Relaxed structures from a DFT study of C on Al's site next to interstitial H in Al2O3 (R-3c)

They can include metastable forms, forms that only their symmetry keeps from distorting, and reference structures, such as a clean host or a free molecule. Many lattices were held, and may come from another functional. Learned potentials proposed many of the starting structures, and made any amorphous part.

A supercell with the defect (75 Al, 1 C, 1 H and 114 O atoms, charge -1, net moment 1 μB), relaxed in HSE06:
191
Lattice="4.7596 10.9917 -4.3321 7.1393 -9.6178 -4.3321 -11.8989 -1.374 -4.3321" pbc="T T T"
Al -0.007 -0.001 -11.067
Al -2.383 -4.108 -10.919
Al -0.004 -2.756 -10.611
Al -2.384 1.385 -10.588
Al 2.378 1.364 -10.587
O -3.173 -5.45 -9.888
O -0.832 -4.14 -9.877
O -3.152 -2.739 -9.893
O 1.661 -2.854 -9.762
O -3.319 0.028 -9.75
O 6.206 -0.009 -9.754
O 1.647 2.857 -9.752
O -3.094 5.393 -9.757
O -0.745 -1.273 -9.728
O 4.024 -1.269 -9.745
O 1.446 -0.006 -9.742
O 4.027 1.248 -9.737
O -0.738 1.26 -9.742
O -3.104 2.874 -9.747
O -0.913 4.122 -9.746
Al -4.683 -5.485 -8.975
Al -2.447 -1.407 -8.963
Al -0.09 -5.45 -8.916
Al 2.37 -1.387 -8.91
Al 7.146 -1.38 -8.911
Al 0.006 2.738 -8.901
Al 4.773 2.728 -8.885
Al -4.763 2.763 -8.9
Al -2.378 6.878 -8.901
H -2.253 -4.332 -8.543
Al -4.746 -8.221 -8.428
Al 2.361 -4.14 -8.431
Al -4.781 0.028 -8.431
Al -0.027 -0.022 -8.422
Al 4.75 -0.01 -8.426
Al 9.515 -0.011 -8.414
Al -2.38 4.123 -8.424
Al 2.397 4.113 -8.422
Al -4.764 8.24 -8.424
C -2.563 -3.866 -7.657
O -3.846 -9.61 -7.576
O -1.65 -8.405 -7.571
O -6.394 -8.338 -7.579
O 0.85 -6.816 -7.572
O -4.004 -6.693 -7.589
O 3.324 -5.487 -7.574
O -6.144 -5.448 -7.571
O 0.721 -4.227 -7.583
O 5.5 -4.23 -7.578
O -6.423 -2.616 -7.572
O 3.1 -2.646 -7.578
O 7.857 -2.618 -7.61
O 0.885 -1.405 -7.577
O 5.664 -1.373 -7.583
O 10.453 -1.367 -7.609
O -3.885 -1.313 -7.558
O -6.43 -0.099 -7.583
O -1.67 -0.137 -7.57
O 3.09 -0.126 -7.582
O 7.832 -0.07 -7.642
O -4.033 1.503 -7.583
O 0.718 1.471 -7.583
O 5.477 1.481 -7.577
O 10.246 1.49 -7.577
O -1.458 2.746 -7.585
O 3.296 2.732 -7.565
O -6.215 2.758 -7.583
O 8.072 2.763 -7.576
O -4.025 4.018 -7.583
O 0.732 4.003 -7.587
O 5.5 4.004 -7.567
O -6.372 5.621 -7.637
O -1.646 5.607 -7.59
O 3.112 5.608 -7.582
O -3.83 6.868 -7.588
O 0.924 6.864 -7.581
O -6.408 8.144 -7.581
O -1.652 8.133 -7.578
O -4.035 9.712 -7.575
O -1.258 -5.768 -7.538
O -3.946 -4.005 -7.521
O -1.852 -2.651 -7.501
Al -7.116 -6.851 -6.743
Al -2.344 -6.886 -6.75
Al 2.427 -6.883 -6.732
Al 0.002 -2.792 -6.705
Al 4.76 -2.749 -6.74
Al -4.817 -2.634 -6.674
Al -7.145 1.388 -6.73
Al -2.389 1.383 -6.744
Al 2.37 1.365 -6.738
Al 7.136 1.382 -6.746
Al -4.766 5.497 -6.741
Al 0.001 5.49 -6.735
Al 4.764 5.49 -6.733
Al -2.381 9.621 -6.737
Al 0.024 -5.576 -6.277
Al 4.774 -5.491 -6.259
Al -7.174 -1.35 -6.255
Al 2.375 -1.385 -6.261
Al 7.134 -1.355 -6.289
Al -0.001 2.746 -6.256
Al 4.75 2.747 -6.25
Al -9.517 2.752 -6.283
Al -2.383 6.867 -6.256
Al 2.383 6.865 -6.256
Al 7.144 6.87 -6.257
Al 2.384 -9.624 -6.241
Al -4.751 -5.497 -6.226
Al -2.417 -1.321 -6.221
Al -4.77 2.76 -6.244
O 4.044 -9.726 -5.417
O 1.673 -8.149 -5.384
O 6.414 -8.133 -5.418
O 3.856 -6.869 -5.413
O -3.102 -5.601 -5.417
O 1.67 -5.614 -5.404
O 6.412 -5.61 -5.412
O -5.484 -3.993 -5.41
O -0.719 -4.025 -5.421
O 4.048 -4.009 -5.407
O 1.461 -2.754 -5.407
O -8.063 -2.745 -5.416
O -3.32 -2.696 -5.361
O 6.229 -2.732 -5.403
O -10.247 -1.484 -5.416
O -5.521 -1.46 -5.391
O -0.74 -1.498 -5.426
O 4.03 -1.487 -5.415
O -7.875 0.113 -5.41
O -3.124 0.137 -5.399
O 1.643 0.099 -5.421
O 6.391 0.132 -5.427
O -10.442 1.367 -5.416
O -5.676 1.369 -5.423
O -0.925 1.367 -5.42
O 3.828 1.366 -5.416
O -7.858 2.616 -5.434
O -3.107 2.643 -5.414
O 1.65 2.626 -5.424
O 6.402 2.649 -5.413
O -5.489 4.238 -5.41
O -0.734 4.233 -5.428
O 4.03 4.23 -5.421
O -3.298 5.497 -5.416
O 1.454 5.491 -5.431
O 6.224 5.497 -5.425
O -0.733 6.757 -5.427
O 4.036 6.756 -5.431
O 1.654 8.358 -5.432
O 6.413 8.363 -5.428
O 3.844 9.622 -5.427
O -0.906 -6.909 -5.349
Al 4.771 -8.247 -4.571
Al -2.373 -4.119 -4.58
Al 2.393 -4.125 -4.57
Al -9.516 0.001 -4.567
Al -0.002 -0.011 -4.575
Al 4.756 0.005 -4.576
Al -2.375 4.13 -4.573
Al 2.38 4.126 -4.573
Al 4.751 8.241 -4.575
Al -4.774 0.021 -4.547
Al 2.384 -6.868 -4.087
Al 0.003 -2.761 -4.083
Al -4.753 -2.745 -4.057
Al 4.785 -2.74 -4.094
Al -7.132 1.41 -4.075
Al -2.373 1.378 -4.09
Al 2.375 1.375 -4.095
Al 0.02 5.505 -4.083
Al 4.743 5.508 -4.078
O 3.133 -5.377 -3.252
O -1.645 -2.862 -3.252
O 3.124 -2.86 -3.251
O 0.73 -1.27 -3.257
O -1.453 -0.007 -3.26
O 3.29 -0.001 -3.251
O 0.727 1.252 -3.253
O 3.107 2.847 -3.257
O -1.645 2.858 -3.251
O 0.908 4.081 -3.302
O 3.1 5.373 -3.276
O 0.934 -4.127 -3.249
O -4.035 -1.257 -3.233
O -6.216 0.005 -3.24
O -4.003 1.249 -3.235
Al -2.374 -1.374 -2.4
Al 2.378 -1.38 -2.408
Al 0.007 2.745 -2.413
Al 0.003 0.001 -1.926
